Relaxed point defects in AsZn3I3 (Cmc21)

Each is one defect in a periodic cell, named by the atoms that it adds and removes. Nearby atoms may have rearranged, and its site needn't be the most stable one. Unless it was free, the lattice is the bulk crystal's, which may come from another functional.

One interstitial H atom (As8HI24Zn24, charge +1), loosely relaxed in r2SCAN:
57
Lattice="-8.4503 0 6.9914 -8.4503 0 -6.9914 0 -14.7833 0" pbc="T T T"
H -8.459 -7.38 -5.294
Zn -8.483 -13.92 -4.641
Zn -10.914 -9.777 -4.409
Zn -5.999 -9.79 -4.417
Zn -10.412 -2.322 -4.276
Zn -6.502 -2.32 -4.271
I -8.462 -8.435 -3.812
I -10.551 -12.278 -3.527
I -6.382 -12.283 -3.528
I -10.584 -4.937 -3.519
I -6.348 -4.933 -3.513
As -8.459 -1.225 -3.475
Zn -12.65 -8.294 -1.106
Zn -4.283 -8.289 -1.112
Zn -8.458 -0.886 -1.105
Zn -14.963 -12.491 -0.836
Zn -1.981 -12.49 -0.829
Zn -10.424 -12.446 -0.782
Zn -6.509 -12.448 -0.772
Zn -14.52 -4.995 -0.767
Zn -10.718 -5.046 -0.773
Zn -6.218 -5.039 -0.764
Zn -2.429 -4.994 -0.783
I -14.812 -9.845 -0.073
I -2.131 -9.842 -0.072
I -12.692 -13.559 -0.032
I -4.244 -13.564 -0.024
As -0.021 -13.554 -0.009
As -8.47 -13.549 0
I -10.538 -9.819 -0.034
I -6.388 -9.825 -0.037
As -12.647 -6.185 0.031
I -8.467 -6.193 -0.037
As -4.292 -6.185 0.033
I -0.022 -6.192 -0.002
I -14.796 -2.447 -0.012
I -10.6 -2.443 -0.013
I -6.328 -2.443 -0.016
I -2.15 -2.444 -0.015
Zn -8.485 -13.903 2.363
Zn -12.661 -6.454 2.403
Zn -4.278 -6.458 2.408
Zn -10.713 -9.718 2.718
Zn -6.202 -9.726 2.715
Zn -10.416 -2.331 2.708
Zn -6.499 -2.317 2.709
I -10.605 -12.337 3.447
I -6.335 -12.336 3.443
As -12.655 -8.578 3.506
I -8.457 -8.614 3.482
As -4.27 -8.581 3.512
I -10.534 -4.952 3.52
I -6.39 -4.938 3.523
I -12.681 -1.225 3.474
As -8.462 -1.229 3.492
I -4.233 -1.22 3.483
Zn -8.467 -0.876 5.846

One interstitial H atom (As8HI24Zn24, charge -1), relaxed in r2SCAN:
57
Lattice="-8.4503 0 6.9914 -8.4503 0 -6.9914 0 -14.7833 0" pbc="T T T"
H -6.901 -4.023 -5.4
Zn -6.669 -2.542 -4.767
Zn -8.406 -13.972 -4.727
Zn -10.407 -2.351 -4.312
Zn -10.73 -9.751 -4.202
Zn -6.13 -9.734 -4.239
I -10.562 -12.384 -3.566
I -6.301 -12.37 -3.573
As -8.387 -1.307 -3.629
I -8.443 -8.696 -3.477
As -12.662 -8.603 -3.41
I -10.478 -4.953 -3.447
I -6.314 -5.403 -3.139
Zn -8.329 -0.947 -1.257
Zn -4.166 -8.269 -1.106
Zn -12.839 -8.117 -1.072
Zn -14.926 -12.431 -0.833
Zn -10.35 -12.395 -0.84
Zn -6.467 -12.431 -0.844
Zn -1.928 -12.398 -0.836
Zn -2.285 -5.057 -0.778
Zn -10.804 -5.009 -0.715
Zn -6.198 -5.253 -0.556
I -14.559 -2.024 -0.567
I -4.193 -13.577 -0.16
As -8.413 -13.591 -0.131
I -12.626 -13.477 -0.059
I -6.32 -2.526 -0.095
I -2.008 -2.466 -0.079
I -10.548 -2.389 -0.119
I -14.819 -9.831 0.014
I -10.563 -9.814 -0.024
I -6.321 -9.85 0.004
I -2.089 -9.848 0.034
As -4.148 -6.221 0.128
As -12.78 -6.043 0.142
I -8.581 -6.18 0.154
Zn -14.758 -4.669 0.159
Zn -8.446 -13.969 2.222
Zn -12.634 -6.534 2.497
Zn -4.187 -6.458 2.493
Zn -6.525 -2.478 2.636
Zn -10.474 -2.349 2.631
Zn -10.685 -9.833 2.685
Zn -6.134 -9.731 2.749
I -4.227 -1.184 3.194
I -12.859 -1.496 3.29
I -10.545 -12.429 3.416
I -6.304 -12.366 3.427
As -8.481 -1.274 3.356
As -12.586 -8.703 3.532
I -8.438 -8.703 3.492
I -10.508 -4.963 3.499
I -6.261 -4.968 3.457
Zn -8.424 -0.827 5.699
I -8.453 -6.22 6.843
As -8.444 -13.537 6.906

One interstitial H atom (As8HI24Zn24, atomic moments summing to 0.6 μB), relaxed in r2SCAN:
57
Lattice="-8.4503 0 6.9914 -8.4503 0 -6.9914 0 -14.7833 0" pbc="T T T"
Zn -8.514 -13.892 -4.621
Zn -10.758 -9.728 -4.287
Zn -6.215 -9.75 -4.263
Zn -10.461 -2.341 -4.303
Zn -6.552 -2.302 -4.274
I -6.395 -12.357 -3.505
I -10.626 -12.327 -3.502
I -8.491 -8.61 -3.546
I -10.624 -4.943 -3.518
I -6.45 -4.894 -3.466
As -8.522 -1.221 -3.498
I -4.276 -1.209 -3.532
As -4.258 -8.676 -3.435
Zn -12.732 -8.289 -1.145
Zn -4.277 -8.284 -1.074
Zn -8.509 -0.883 -1.13
Zn -15.018 -12.44 -0.794
Zn -10.46 -12.434 -0.778
Zn -6.566 -12.444 -0.78
Zn -2.008 -12.442 -0.798
Zn -14.703 -5.042 -0.836
Zn -10.722 -4.994 -0.781
Zn -6.231 -5.036 -0.77
Zn -2.345 -5.04 -0.838
As -12.732 -6.146 -0.057
I -0.075 -6.125 -0.054
As -8.514 -13.558 0.008
As -0.062 -13.553 0.003
I -12.736 -13.532 -0.034
I -4.283 -13.533 -0.022
I -14.835 -9.847 -0.02
I -10.608 -9.824 -0.009
I -6.41 -9.833 -0.018
I -2.139 -9.832 -0.015
I -8.502 -6.158 -0.011
As -4.278 -6.149 0.004
I -14.841 -2.443 -0.017
I -10.632 -2.422 -0.002
I -6.388 -2.425 -0.016
I -2.192 -2.431 -0.029
H -14.299 -7.052 1.309
Zn -12.982 -6.644 2.337
Zn -8.522 -13.907 2.376
Zn -4.283 -6.504 2.367
Zn -10.751 -9.732 2.716
Zn -6.219 -9.744 2.708
Zn -10.46 -2.377 2.741
Zn -6.558 -2.332 2.703
I -10.689 -4.967 3.444
I -6.423 -4.95 3.448
I -10.635 -12.348 3.47
I -6.382 -12.349 3.478
I -8.485 -8.622 3.474
As -4.267 -8.624 3.483
As -8.513 -1.237 3.502
I -4.28 -1.236 3.472
Zn -8.508 -0.885 5.869
